Relaxed point defects in Cd2Sn2Sb3As (C2)

Each is one defect in a periodic cell, named by the atoms that it adds and removes. Nearby atoms may have rearranged, and its site needn't be the most stable one. Unless it was free, the lattice is the bulk crystal's, which may come from another functional.

One As vacancy (As5Cd12Sb18Sn12, charge -3), relaxed in r2SCAN+rVV10:
47
Lattice="-4.2058 9.6703 -5.7448 4.2058 9.6703 5.7448 5.7251 0 -11.4733" pbc="T T T"
Sb 2.93 11.305 -12.931
Sb 3.005 5.004 -12.612
Cd 0.637 9.779 -12.275
Sb 5.651 7.976 -11.381
Sb 5.689 14.624 -11.405
Sb 5.856 1.932 -11.24
Cd 3.536 12.836 -10.659
Sb 1.493 8.13 -10.156
Cd 3.708 6.255 -9.893
Sn 6.366 9.757 -9.278
Sn 6.375 16.245 -9.139
Sn 6.047 3.71 -8.876
As 4.292 11.3 -8.609
As 4.297 17.814 -8.607
Sn 2.541 3.678 -8.336
Sn 2.214 16.248 -8.085
Sn 2.215 9.759 -7.949
Cd 4.904 6.304 -7.292
Sb 0.039 11.4 -7.202
Sb 7.12 8.15 -7.065
Cd 5.05 12.845 -6.563
Cd -2.134 9.725 -6.491
Sb 2.733 1.907 -5.971
Sb 2.918 7.983 -5.84
Sb 2.898 14.631 -5.816
Cd 0.723 6.324 -5.049
Cd 7.975 9.786 -4.93
Cd 0.823 12.899 -4.939
Sb 5.586 5 -4.606
Sb -1.35 8.101 -4.319
Sb 5.666 11.297 -4.306
Sb -1.399 14.461 -4.194
Sn 3.466 3.372 -3.659
Sn 3.455 9.727 -3.63
Sn 3.469 16.292 -3.549
As 1.427 4.889 -2.874
As 1.435 11.289 -2.879
As 1.437 17.864 -2.865
Sn -0.597 16.29 -2.199
Sn -0.612 3.369 -2.094
Sn -0.583 9.726 -2.121
Sb 4.266 14.453 -1.559
Sb 4.211 8.101 -1.43
Cd 2.044 12.895 -0.813
Cd 2.129 6.335 -0.7
Cd 4.993 9.706 0.759
Sb 2.821 11.393 1.449

One As vacancy (As5Cd12Sb18Sn12, charge -1), relaxed in r2SCAN+rVV10:
47
Lattice="-4.2058 9.6703 -5.7448 4.2058 9.6703 5.7448 5.7251 0 -11.4733" pbc="T T T"
Sb 2.832 11.339 -13.002
Cd 0.623 9.747 -12.295
Sb 5.668 14.614 -11.489
Sb 5.834 1.923 -11.212
Cd 3.542 6.572 -10.819
Cd 3.632 12.752 -10.749
Sb 1.398 8.157 -10.066
Sb 1.498 14.477 -10.08
Sn 6.375 9.813 -9.273
Sn 6.329 16.221 -9.241
Sn 6.066 3.822 -8.954
As 4.297 11.314 -8.613
As 4.294 17.773 -8.606
Sn 2.523 3.839 -8.283
Sn 2.217 9.817 -7.952
Sn 2.262 16.216 -7.971
Sb 7.196 8.16 -7.155
Sb -0.013 11.36 -7.187
Sb 7.098 14.477 -7.135
Cd -2.187 9.697 -6.472
Cd 4.965 12.75 -6.479
Cd 5.048 6.619 -6.347
Sb 2.761 1.936 -6.022
Sb 2.747 8.103 -5.757
Sb 2.925 14.606 -5.727
Cd 0.646 6.275 -5.011
Cd 7.969 9.743 -4.921
Cd 0.868 12.833 -4.946
Sb -1.387 8.076 -4.321
Sb -1.337 14.411 -4.254
Sb 5.761 11.342 -4.219
Sn 3.42 3.312 -3.634
Sn 3.517 9.773 -3.556
Sn 3.425 16.252 -3.463
As 1.433 4.881 -2.874
As 1.429 11.251 -2.868
As 1.429 17.883 -2.879
Sn -0.562 16.247 -2.287
Sn -0.653 9.762 -2.181
Sn -0.554 3.309 -2.119
Sb 4.202 14.414 -1.498
Sb 4.251 8.075 -1.425
Cd 1.996 12.839 -0.799
Cd 2.214 6.279 -0.735
Sb 0.103 8.086 0.023
Cd 5.058 9.705 0.714
Sb 2.878 11.358 1.434

One As vacancy (As5Cd12Sb18Sn12, charge -2, atomic moments summing to 0.5 μB), relaxed in r2SCAN+rVV10:
47
Lattice="-4.2058 9.6703 -5.7448 4.2058 9.6703 5.7448 5.7251 0 -11.4733" pbc="T T T"
Sb 2.9 11.329 -12.921
Sb 3 5 -12.637
Cd 0.648 9.747 -12.296
Sb 5.666 7.985 -11.356
Sb 5.691 14.616 -11.429
Sb 5.828 1.925 -11.216
Cd 3.547 12.854 -10.66
Sb 1.522 8.114 -10.125
Cd 3.706 6.204 -9.958
Sn 6.371 9.786 -9.275
Sn 6.377 16.228 -9.161
Sn 6.136 3.762 -8.914
As 4.297 11.323 -8.608
As 4.295 17.779 -8.609
Sn 2.441 3.742 -8.309
Sn 2.211 16.23 -8.059
Sn 2.22 9.786 -7.95
Cd 4.903 6.238 -7.225
Sb 0.028 11.407 -7.209
Sb 7.087 8.129 -7.096
Cd 5.047 12.863 -6.561
Cd -2.133 9.731 -6.491
Sb 2.763 1.916 -6.002
Sb 2.912 7.99 -5.861
Sb 2.899 14.618 -5.793
Cd 0.724 6.338 -5.024
Cd 7.951 9.752 -4.918
Cd 0.843 12.859 -4.923
Sb 5.594 4.992 -4.577
Sb -1.361 8.103 -4.325
Sb 5.687 11.321 -4.309
Sb -1.338 14.49 -4.223
Sn 3.463 3.369 -3.667
Sn 3.488 9.715 -3.625
Sn 3.458 16.309 -3.546
As 1.431 4.885 -2.874
As 1.431 11.232 -2.875
As 1.435 17.895 -2.872
Sn -0.588 16.307 -2.203
Sn -0.602 3.368 -2.081
Sn -0.626 9.714 -2.121
Sb 4.198 14.487 -1.526
Sb 4.222 8.103 -1.423
Cd 2.019 12.856 -0.826
Cd 2.133 6.342 -0.725
Cd 4.997 9.726 0.746
Sb 2.838 11.406 1.458

One Sb vacancy (As6Cd12Sb17Sn12, charge -3), relaxed in r2SCAN+rVV10:
47
Lattice="-4.2058 9.6703 -5.7448 4.2058 9.6703 5.7448 5.7251 0 -11.4733" pbc="T T T"
Sb 2.9 4.903 -12.9
Cd 1.192 10.32 -12.296
Sb 5.442 14.473 -11.462
Cd 3.246 12.051 -11.225
Cd 3.654 6.518 -10.686
Sb 1.477 8.28 -10.206
Sb 1.769 14.426 -10.143
Sn 6.368 9.781 -9.269
Sn 6.325 16.247 -9.314
Sn 6.253 2.945 -8.828
As 4.285 4.838 -8.683
As 4.305 11.347 -8.719
As 4.483 17.961 -8.453
Sn 2.354 16.361 -8.018
Sn 2.176 3.461 -7.929
Sn 2.3 9.8 -7.946
Sb 0.046 11.339 -7.182
Sb -0.038 5.037 -7.116
Sb 7.107 8.108 -7.117
Cd 4.971 6.303 -6.568
Cd 4.944 12.833 -6.58
Cd -2.083 9.574 -6.479
Sb 2.854 1.733 -5.771
Sb 2.863 14.644 -5.804
Sb 2.927 8.134 -5.726
Cd 8.012 9.657 -4.921
Cd 0.734 12.934 -4.933
Cd 0.741 6.567 -4.842
Sb 5.777 11.345 -4.312
Sb -1.389 8.264 -4.082
Sn 3.572 3.424 -3.587
Sn 3.507 16.33 -3.602
Sn 3.525 9.838 -3.515
As 1.464 4.896 -2.878
As 1.452 11.328 -2.922
As 1.409 17.77 -2.853
Sn -0.591 3.352 -2.206
Sn -0.643 16.18 -2.229
Sn -0.897 10.302 -1.974
Sb 4.228 8.061 -1.397
Cd 1.983 12.974 -0.891
Cd 2.028 6.35 -0.703
Sb 0.001 8.253 -0.093
Sb 0.118 1.773 0.017
Cd 4.948 9.653 0.813
Sb 2.812 11.405 1.359
Sb 2.624 4.717 1.541

One Sb vacancy (As6Cd12Sb17Sn12, charge -1), relaxed in r2SCAN+rVV10:
47
Lattice="-4.2058 9.6703 -5.7448 4.2058 9.6703 5.7448 5.7251 0 -11.4733" pbc="T T T"
Sb 2.891 4.894 -12.88
Cd 0.674 9.722 -12.358
Cd 3.786 6.492 -10.73
Cd 3.739 12.976 -10.513
Sb 1.58 8.195 -10.176
Sn 6.42 9.742 -9.338
Sn 6.435 16.277 -9.285
Sn 6.262 2.933 -8.717
As 4.32 4.826 -8.737
As 4.355 17.814 -8.686
As 4.355 11.264 -8.635
Sn 2.201 3.492 -8.001
Sn 2.225 9.842 -7.969
Sn 2.271 16.281 -8.018
Sb 0.002 5.051 -7.183
Sb 7.117 8.114 -7.151
Sb -0.006 11.341 -7.143
Cd 4.892 6.428 -6.725
Cd -2.127 9.519 -6.504
Cd 4.964 12.83 -6.535
Sb 2.853 1.788 -5.814
Sb 2.865 8.162 -5.773
Sb 2.834 14.582 -5.813
Cd 7.969 9.736 -5.027
Cd 0.704 6.573 -4.887
Cd 0.72 12.91 -4.873
Sb 5.67 4.912 -4.44
Sb 5.712 11.311 -4.29
Sb -1.345 8.341 -4.066
Sn 3.506 16.31 -3.668
Sn 3.477 3.369 -3.539
Sn 3.444 9.8 -3.521
As 1.415 4.9 -2.913
As 1.383 11.298 -2.869
As 1.427 17.768 -2.92
Sn -0.644 16.199 -2.302
Sn -0.587 3.348 -2.136
Sn -0.946 10.281 -1.877
Sb 4.201 8.044 -1.412
Cd 2.151 12.877 -0.906
Cd 2.083 6.254 -0.714
Sb 0.095 8.214 -0.143
Sb 0.062 14.616 -0.054
Sb 0.17 1.772 0.094
Cd 4.974 9.661 0.763
Sb 2.861 11.406 1.414
Sb 2.603 4.659 1.561

One Sb vacancy (As6Cd12Sb17Sn12, charge -2, atomic moments summing to 0.5 μB), relaxed in r2SCAN+rVV10:
47
Lattice="-4.2058 9.6703 -5.7448 4.2058 9.6703 5.7448 5.7251 0 -11.4733" pbc="T T T"
Sb 2.896 4.902 -12.904
Cd 1.184 10.315 -12.363
Sb 5.464 14.516 -11.44
Cd 3.349 12.112 -11.254
Cd 3.654 6.518 -10.698
Sb 1.502 8.311 -10.24
Sb 1.732 14.411 -10.196
Sn 6.39 9.789 -9.269
Sn 6.354 16.271 -9.304
Sn 6.2 2.98 -8.812
As 4.3 11.344 -8.752
As 4.252 4.86 -8.679
As 4.466 17.939 -8.461
Sn 2.294 9.806 -7.957
Sn 2.369 16.302 -8.043
Sn 2.154 3.462 -7.934
Sb 0.04 11.341 -7.182
Sb -0.041 5.079 -7.148
Sb 7.107 8.121 -7.115
Cd 4.958 6.337 -6.588
Cd 4.94 12.837 -6.6
Cd -2.102 9.589 -6.48
Sb 2.876 1.737 -5.785
Sb 2.838 14.61 -5.801
Sb 2.915 8.15 -5.724
Cd 0.738 6.573 -4.852
Cd 7.973 9.653 -4.903
Cd 0.718 12.889 -4.903
Sb 5.73 11.344 -4.312
Sb -1.375 8.313 -4.07
Sn 3.505 16.348 -3.653
Sn 3.557 3.418 -3.584
Sn 3.486 9.825 -3.492
As 1.453 4.9 -2.887
As 1.415 17.78 -2.862
As 1.421 11.341 -2.849
Sn -0.59 3.348 -2.19
Sn -0.642 16.19 -2.225
Sn -0.863 10.222 -1.868
Sb 4.248 8.022 -1.418
Cd 1.998 13.012 -0.854
Cd 2.079 6.288 -0.7
Sb 0.067 8.193 -0.047
Sb 0.094 1.765 0.051
Cd 4.963 9.63 0.785
Sb 2.84 11.411 1.358
Sb 2.63 4.687 1.577

One Cd vacancy (As6Cd11Sb18Sn12, charge -2), relaxed in r2SCAN+rVV10:
47
Lattice="-4.2058 9.6703 -5.7448 4.2058 9.6703 5.7448 5.7251 0 -11.4733" pbc="T T T"
Sb 2.888 4.936 -12.9
Sb 2.465 11.084 -12.849
Sb 5.686 8.167 -11.474
Sb 5.635 14.578 -11.47
Sb 5.725 1.712 -11.429
Cd 3.524 12.723 -10.805
Cd 3.446 6.59 -10.653
Sb 1.334 8.454 -10.365
Sn 6.407 9.835 -9.293
Sn 6.265 16.291 -9.278
Sn 6.281 3.354 -9.168
As 4.213 4.945 -8.661
As 4.321 11.34 -8.629
As 4.383 17.859 -8.299
Sn 2.253 9.773 -8.021
Sn 2.29 16.284 -7.979
Sn 2.261 3.345 -7.852
Sb 0.04 4.947 -7.198
Sb 7.134 8.178 -7.103
Sb 0.081 11.367 -7.147
Cd 4.971 6.431 -6.583
Cd -2.091 9.66 -6.552
Cd 4.95 12.887 -6.541
Sb 3.277 1.609 -5.83
Sb 2.868 8.164 -5.753
Sb 2.838 14.611 -5.739
Cd 0.773 6.431 -4.924
Cd 0.764 12.885 -4.878
Cd 7.909 9.57 -4.728
Sb 5.705 4.9 -4.332
Sb -1.384 8.12 -4.298
Sb 5.738 11.358 -4.301
Sn 3.484 3.335 -3.57
Sn 3.591 16.337 -3.611
Sn 3.485 9.836 -3.534
As 1.446 4.873 -2.857
As 1.468 17.777 -2.891
As 1.402 11.323 -2.823
Sn -0.621 3.369 -2.173
Sn -0.761 9.906 -2.156
Sn -0.611 16.278 -2.208
Sb 4.257 8.137 -1.4
Cd 2.077 6.454 -0.791
Cd 2.079 12.941 -0.8
Cd 5.215 9.735 0.749
Sb 2.948 11.365 1.383
Sb 2.775 4.884 1.452

One Sn vacancy (As6Cd12Sb18Sn11, charge -4), relaxed in r2SCAN+rVV10:
47
Lattice="-4.2058 9.6703 -5.7448 4.2058 9.6703 5.7448 5.7251 0 -11.4733" pbc="T T T"
Sb 2.843 11.591 -13.397
Sb 2.951 4.916 -12.876
Cd 0.956 9.832 -12.322
Sb 5.582 14.666 -11.536
Sb 5.946 2.094 -11.063
Cd 3.516 12.706 -10.892
Cd 3.746 6.325 -10.476
Sb 1.573 8.151 -10.11
Sn 6.361 16.236 -9.295
Sn 6.357 9.809 -9.249
As 4.547 4.582 -8.661
As 4.284 11.376 -8.655
As 4.344 17.809 -8.569
Sn 2.282 3.504 -7.959
Sn 2.261 16.269 -7.981
Sn 2.24 9.842 -7.934
Sb 7.173 8.175 -7.089
Sb -0.004 11.359 -7.132
Cd 4.955 6.37 -6.765
Cd 4.965 12.902 -6.526
Cd -2.312 9.779 -6.426
Sb 2.855 1.721 -5.789
Sb 2.925 8.153 -5.753
Sb 2.799 14.616 -5.72
Cd 0.794 6.429 -4.947
Cd 8.124 9.791 -4.94
Cd 0.528 13.049 -4.883
Sb 5.69 4.905 -4.39
Sb -1.34 8.14 -4.301
Sb 5.765 11.343 -4.295
Sn 3.468 3.363 -3.557
Sn 3.497 16.349 -3.556
Sn 3.478 9.851 -3.534
As 1.406 4.867 -2.864
As 1.356 11.316 -2.911
As 1.457 17.871 -2.82
Sn -0.634 16.253 -2.419
Sn -0.565 3.244 -2.077
Sn -0.721 9.823 -2.086
Sb 4.196 8.082 -1.416
Sb 4.159 14.588 -1.43
Cd 1.946 12.911 -0.84
Cd 2.212 6.189 -0.643
Sb 0.088 8.094 0.027
Cd 4.969 9.667 0.802
Sb 2.813 11.4 1.4
Sb 2.351 4.624 1.67

One interstitial As atom (As7Cd12Sb18Sn12, charge +3), loosely relaxed in r2SCAN+rVV10:
49
Lattice="-4.2058 9.6703 -5.7448 4.2058 9.6703 5.7448 5.7251 0 -11.4733" pbc="T T T"
Sb 2.884 5.053 -12.859
Sb 2.906 11.324 -12.902
Cd 0.767 9.656 -12.294
Sb 5.703 14.677 -11.46
Cd 3.605 12.961 -10.777
Cd 3.747 6.532 -10.53
Sb 1.445 8.115 -10.065
Sn 6.426 9.736 -9.355
Sn 6.221 16.4 -9.302
Sn 6.428 3.445 -9.199
As 4.226 11.133 -8.935
As 4.211 17.957 -8.667
As 4.338 4.908 -8.542
Sn 2.297 16.31 -7.979
Sn 2.186 9.773 -7.932
Sn 2.329 3.367 -7.804
Sb 6.999 8.144 -7.133
Sb 0.041 11.353 -7.111
Cd 5.118 12.534 -7.061
Cd 4.87 6.465 -6.461
Cd -2.042 9.629 -6.42
Sb 2.783 8.168 -5.702
Sb 2.93 1.694 -5.625
Sb 2.77 14.715 -5.591
Cd 7.962 9.768 -5.107
Cd 0.788 6.299 -4.974
As 5.366 14.154 -4.899
Cd 0.753 12.771 -4.837
Sb 5.68 4.921 -4.293
Sb -1.32 8.019 -4.272
Sb 5.692 11.419 -4.302
Sb -1.285 14.633 -4.312
Sn 3.471 3.391 -3.454
Sn 3.435 9.818 -3.514
Sn 3.345 16.461 -3.393
As 1.391 4.895 -2.843
As 1.431 11.328 -2.765
As 1.307 17.945 -2.758
Sn -0.614 9.786 -2.207
Sn -0.68 16.334 -2.162
Sn -0.601 3.313 -2.135
Sb 4.191 14.553 -1.482
Sb 4.288 8.158 -1.369
Cd 2.168 6.41 -0.839
Cd 2.035 12.929 -0.749
Sb 0.074 8.112 -0.06
Sb 0.146 1.788 0.084
Cd 4.99 9.724 0.836
Sb 2.833 11.404 1.429

One interstitial As atom (As7Cd12Sb18Sn12, charge -1), relaxed in r2SCAN+rVV10:
49
Lattice="-4.2058 9.6703 -5.7448 4.2058 9.6703 5.7448 5.7251 0 -11.4733" pbc="T T T"
Sb 3.119 4.619 -12.677
Sb 2.79 11.328 -12.636
Cd 0.625 9.609 -12.204
Sb 5.662 14.74 -11.455
Sb 5.719 8.201 -11.412
As 4.514 2.378 -10.7
Cd 3.734 6.374 -10.553
Cd 3.757 12.932 -10.575
Sb 1.52 8.056 -10.058
Sb 1.56 14.599 -10.039
Sn 6.434 9.846 -9.203
Sn 6.371 16.05 -9.034
Sn 5.954 3.425 -8.809
As 4.413 11.38 -8.555
As 4.313 17.632 -8.454
As 4.126 5.191 -8.203
Sn 2.337 9.88 -8.036
Sn 2.135 3.481 -7.855
Sn 2.175 16.229 -7.854
Sb 0.014 11.225 -7.287
Sb 7.285 8.197 -7.089
Cd -2.177 9.344 -6.631
Cd 4.979 12.777 -6.375
Cd 5.023 6.771 -6.255
Sb 2.823 1.769 -5.718
Sb 2.844 8.405 -5.693
Sb 2.823 14.492 -5.722
Cd 0.715 6.712 -5.167
Cd 0.686 12.774 -5.04
Cd 8.008 9.543 -4.724
Sb -1.522 8.115 -4.215
Sb 5.651 11.248 -4.119
Sn 3.507 3.448 -3.56
Sn 3.468 16.215 -3.579
Sn 3.322 9.915 -3.362
As 1.524 5.152 -3.186
As 1.345 17.613 -2.959
As 1.224 11.387 -2.849
Sn -0.409 3.486 -2.609
Sn -0.758 16.026 -2.445
Sn -0.765 9.849 -2.133
Sb 4.065 14.601 -1.377
Sb 4.142 8.085 -1.339
Cd 1.955 6.367 -0.859
Cd 1.867 12.942 -0.823
Sb 1.003 2.241 -0.562
Cd 5.023 9.635 0.834
Sb 2.427 4.459 1.164
Sb 2.837 11.342 1.232

One interstitial As atom (As7Cd12Sb18Sn12, charge -3), loosely relaxed in r2SCAN+rVV10:
49
Lattice="-4.2058 9.6703 -5.7448 4.2058 9.6703 5.7448 5.7251 0 -11.4733" pbc="T T T"
Sb 2.929 11.325 -12.934
Cd 0.527 9.861 -12.626
Sb 5.603 14.555 -11.619
Sb 5.733 1.728 -11.435
Sb 5.56 7.553 -11.196
Cd 2.843 6.528 -10.672
Cd 3.535 12.847 -10.646
Sb 1.079 8.519 -10.119
As 3.42 4.137 -9.679
Sn 6.949 3.367 -9.433
Sn 6.227 16.198 -9.427
Sn 6.293 9.597 -9.321
As 5.406 5.434 -9.061
As 4.159 17.736 -8.77
As 4.264 11.186 -8.663
Sn 2.135 9.831 -7.863
Sn 2.193 16.21 -7.86
Sn 2.678 4.545 -7.199
Sb 6.911 14.548 -7.238
Sb -0.008 11.482 -7.065
Sb 7.151 8.283 -6.997
Cd -2.136 9.692 -6.608
Cd 5.042 6.424 -6.538
Cd 5.214 12.348 -6.479
Sb 2.587 1.844 -6.067
Sb 2.739 7.974 -5.809
Sb 3.325 14.615 -5.802
Cd 0.429 6.432 -4.949
Cd 1.337 12.839 -4.931
Cd 7.598 9.996 -4.767
Sb -0.805 14.601 -4.489
Sb 5.623 4.878 -4.261
Sb -1.54 8.238 -4.25
Sb 5.492 11.554 -3.808
Sn 3.411 3.196 -3.678
Sn 3.468 9.655 -3.668
Sn 3.375 16.299 -3.502
As 1.366 4.78 -3.024
As 1.365 11.068 -2.935
As 1.34 17.868 -2.931
Sn -0.683 16.334 -2.259
Sn -0.704 3.374 -2.188
Sn -0.604 9.565 -1.924
Sb 4.094 8.028 -1.44
Sb 4.013 14.55 -1.434
Cd 1.908 12.754 -0.984
Cd 2.058 6.168 -0.891
Cd 4.834 9.699 0.715
Sb 2.657 11.357 1.388

One interstitial As atom (As7Cd12Sb18Sn12, charge +2, atomic moments summing to 0.5 μB), relaxed in r2SCAN+rVV10:
49
Lattice="-4.2058 9.6703 -5.7448 4.2058 9.6703 5.7448 5.7251 0 -11.4733" pbc="T T T"
Sb 2.952 5.044 -12.979
Sb 2.932 11.326 -12.912
Cd 0.826 9.616 -12.322
Sb 5.683 8.031 -11.486
Cd 3.678 12.917 -10.758
Cd 3.571 6.357 -10.548
Sb 1.572 14.606 -10.073
Sb 1.435 8.12 -10.039
Sn 6.41 9.746 -9.39
Sn 6.33 16.404 -9.358
Sn 6.405 3.432 -9.215
As 4.278 11.192 -8.83
As 4.273 17.929 -8.7
As 4.323 4.869 -8.508
Sn 2.362 16.282 -7.962
Sn 2.222 9.8 -7.932
Sn 2.362 3.295 -7.717
Sb 7.003 8.171 -7.157
Sb 0.078 11.397 -7.126
Cd 5.233 12.683 -7.016
Cd 4.902 6.47 -6.481
Cd -2.095 9.781 -6.452
Sb 2.807 8.163 -5.721
Sb 3 1.636 -5.56
Sb 2.657 14.706 -5.506
Cd 7.919 9.799 -5.1
Cd 0.773 6.335 -5.014
Cd 0.683 12.726 -4.77
As 5.071 14.028 -4.622
Sb -1.297 8.119 -4.379
Sb 5.617 11.405 -4.232
Sn 3.574 3.431 -3.479
Sn 3.421 9.755 -3.484
Sn 3.289 16.527 -3.367
As 1.487 4.923 -2.912
As 1.422 11.265 -2.736
As 1.252 18.003 -2.738
Sn -0.567 3.422 -2.258
Sn -0.623 9.727 -2.186
Sn -0.69 16.331 -2.163
Sb 4.208 14.551 -1.529
Sb 4.315 8.099 -1.368
Cd 2.121 6.429 -0.835
Cd 2.071 12.926 -0.788
Sb 0.054 1.871 0.011
Sb 0.014 14.67 -0.014
Cd 4.991 9.713 0.806
Sb 2.884 4.96 1.43
Sb 2.849 11.392 1.391

One interstitial As atom (As7Cd12Sb18Sn12, charge -2, atomic moments summing to 0.5 μB), loosely relaxed in r2SCAN+rVV10:
49
Lattice="-4.2058 9.6703 -5.7448 4.2058 9.6703 5.7448 5.7251 0 -11.4733" pbc="T T T"
Sb 2.937 11.335 -12.92
Cd 0.563 9.853 -12.609
Sb 5.741 1.748 -11.444
Sb 5.543 7.646 -11.258
Cd 2.861 6.543 -10.793
Cd 3.585 12.86 -10.654
Sb 1.081 8.485 -10.128
As 3.378 4.176 -9.692
Sn 6.921 3.375 -9.405
Sn 6.228 16.219 -9.45
Sn 6.279 9.594 -9.289
As 5.38 5.446 -9.06
As 4.172 17.743 -8.753
As 4.266 11.201 -8.664
Sn 2.164 9.799 -7.893
Sn 2.192 16.221 -7.868
Sn 2.505 4.396 -7.295
Sb 6.939 14.537 -7.321
Sb 7.086 8.231 -6.967
Sb 0.033 11.425 -7.026
Cd 4.962 6.328 -6.56
Cd -2.145 9.7 -6.604
Cd 5.192 12.42 -6.498
Sb 2.664 1.842 -5.95
Sb 2.73 7.948 -5.815
Sb 3.293 14.623 -5.794
Cd 0.46 6.466 -4.857
Cd 1.312 12.854 -4.923
Cd 7.651 9.965 -4.796
Sb -0.833 14.598 -4.465
Sb 5.653 4.863 -4.262
Sb -1.542 8.255 -4.256
Sb 5.538 11.536 -3.876
Sn 3.501 9.654 -3.681
Sn 3.465 3.205 -3.585
Sn 3.347 16.313 -3.505
As 1.41 4.788 -2.983
As 1.382 11.056 -2.957
As 1.321 17.883 -2.926
Sn -0.708 16.345 -2.254
Sn -0.673 3.368 -2.214
Sn -0.615 9.6 -1.956
Sb 4.105 8.045 -1.441
Sb 3.926 14.63 -1.343
Cd 1.933 12.682 -0.964
Cd 2.051 6.209 -0.846
Sb -0.077 14.559 -0.171
Cd 4.843 9.71 0.708
Sb 2.665 11.325 1.405

One interstitial Sb atom (As6Cd12Sb19Sn12, charge +1), loosely relaxed in r2SCAN+rVV10:
49
Lattice="-4.2058 9.6703 -5.7448 4.2058 9.6703 5.7448 5.7251 0 -11.4733" pbc="T T T"
Sb 2.952 5.155 -13.082
Sb 2.832 11.33 -12.915
Cd 0.682 9.68 -12.246
Sb 5.715 8.12 -11.435
Sb 4.666 2.57 -11.28
Cd 3.686 12.867 -10.74
Cd 3.646 6.381 -10.615
Sb 1.534 8.136 -10.091
Sb 1.602 14.614 -10.069
Sn 6.414 9.902 -9.357
Sn 6.333 16.486 -9.447
Sn 6.337 3.481 -9.197
As 4.306 11.314 -8.686
As 4.408 5.115 -8.415
As 4.183 17.502 -8.27
Sn 2.213 9.865 -7.963
Sn 2.343 3.523 -7.875
Sn 2.128 16.004 -7.7
Sb 7.391 8.335 -7.176
Sb -0.019 11.45 -7.216
Sb 0.104 5.005 -7.109
Cd -1.925 9.478 -6.962
Cd 5.118 12.995 -6.842
Cd 5.089 6.703 -6.361
Sb 9.618 9.585 -5.792
Sb 2.824 1.74 -5.75
Sb 2.939 8.339 -5.719
Sb 2.887 14.248 -5.671
Cd 0.9 6.588 -4.945
Cd 0.719 12.697 -4.801
Sb -1.265 8.264 -4.435
Sb 5.647 11.611 -4.343
Cd 7.178 9.347 -4.179
Sn 3.625 16.091 -3.674
Sn 3.55 3.444 -3.645
Sn 3.502 9.964 -3.474
As 1.539 17.54 -3.118
As 1.575 5.017 -2.943
As 1.39 11.303 -2.706
Sn -0.54 3.604 -2.369
Sn -0.542 16.149 -2.299
Sn -0.661 9.783 -2.151
Sb 4.251 8.15 -1.431
Cd 2.101 6.492 -0.813
Cd 2.186 12.971 -0.811
Sb 0.04 14.619 -0.017
Cd 4.981 9.626 0.806
Sb 2.845 4.849 1.328
Sb 2.93 11.424 1.385

One interstitial Sb atom (As6Cd12Sb19Sn12, charge +3), loosely relaxed in r2SCAN+rVV10:
49
Lattice="-4.2058 9.6703 -5.7448 4.2058 9.6703 5.7448 5.7251 0 -11.4733" pbc="T T T"
Sb 2.923 5.027 -12.906
Sb 2.905 11.292 -12.905
Cd 0.797 9.585 -12.317
Sb 5.679 14.637 -11.484
Cd 3.601 12.907 -10.762
Cd 3.831 6.532 -10.58
Sb 1.413 8.078 -10.032
Sn 6.402 9.776 -9.334
Sn 6.261 16.34 -9.33
Sn 6.386 3.419 -9.191
As 4.223 11.172 -8.851
As 4.251 17.883 -8.673
As 4.276 4.863 -8.535
Sn 2.288 16.295 -7.995
Sn 2.209 9.759 -7.909
Sn 2.362 3.216 -7.717
Sb 6.94 8.125 -7.146
Sb 0.045 11.342 -7.127
Cd 5.211 12.542 -6.961
Cd 4.826 6.437 -6.474
Cd -2.071 9.701 -6.379
Sb 2.767 8.148 -5.686
Sb 2.644 14.799 -5.556
Sb 2.956 1.585 -5.533
Cd 7.937 9.692 -5.084
Cd 0.763 6.266 -5.049
Cd 0.736 12.756 -4.843
Sb 5.381 14.374 -4.606
Sb 5.696 4.901 -4.318
Sb -1.325 8.007 -4.327
Sb 5.698 11.352 -4.277
Sn 3.498 3.392 -3.453
Sn 3.437 9.791 -3.504
Sn 3.192 16.583 -3.366
As 1.4 4.882 -2.895
As 1.418 11.293 -2.793
As 1.164 18.018 -2.688
Sn -0.586 3.324 -2.158
Sn -0.625 9.751 -2.241
Sn -0.752 16.299 -2.164
Sb 4.16 14.512 -1.588
Sb 4.28 8.118 -1.384
Cd 2.159 6.371 -0.864
Cd 1.999 12.904 -0.79
Sb 0.119 8.147 -0.058
Sb 0.07 1.787 0.086
Cd 4.915 9.693 0.824
Sb 2.874 4.924 1.421
Sb 2.811 11.42 1.414

One interstitial Sb atom (As6Cd12Sb19Sn12, charge -1), relaxed in r2SCAN+rVV10:
49
Lattice="-4.2058 9.6703 -5.7448 4.2058 9.6703 5.7448 5.7251 0 -11.4733" pbc="T T T"
Sb 3.141 4.568 -12.634
Sb 2.795 11.346 -12.597
Cd 0.616 9.633 -12.195
Sb 5.691 8.218 -11.422
Sb 5.685 14.785 -11.445
Sb 4.493 2.289 -10.76
Cd 3.804 12.959 -10.569
Cd 3.735 6.37 -10.544
Sb 1.531 8.063 -10.064
Sb 1.589 14.607 -10.021
Sn 6.452 9.859 -9.231
Sn 6.353 16.056 -8.987
Sn 6.025 3.473 -8.765
As 4.458 11.397 -8.557
As 4.282 17.638 -8.421
As 4.124 5.182 -8.196
Sn 2.385 9.899 -8.061
Sn 2.14 3.465 -7.85
Sn 2.165 16.221 -7.818
Sb 0.055 11.216 -7.309
Sb 7.214 8.104 -7.179
Cd -2.16 9.344 -6.639
Cd 4.962 12.769 -6.355
Cd 4.957 6.743 -6.222
Sb 2.83 1.788 -5.69
Sb 2.827 8.434 -5.696
Sb 2.823 14.484 -5.694
Cd 0.689 6.747 -5.185
Cd 0.697 12.747 -5.041
Cd 7.822 9.347 -4.767
Sb -1.554 8.126 -4.215
Sb 5.599 11.222 -4.099
Sn 3.486 16.217 -3.569
Sn 3.522 3.478 -3.544
Sn 3.274 9.9 -3.33
As 1.542 5.206 -3.206
As 1.361 17.617 -2.964
As 1.196 11.392 -2.831
Sn -0.389 3.523 -2.653
Sn -0.721 16.013 -2.455
Sn -0.795 9.856 -2.14
Sb 4.073 14.596 -1.373
Sb 4.131 8.078 -1.314
Cd 1.921 6.389 -0.856
Cd 1.856 12.958 -0.822
Sb 1.138 2.287 -0.683
Cd 5.044 9.639 0.833
Sb 2.469 4.492 1.162
Sb 2.858 11.348 1.212
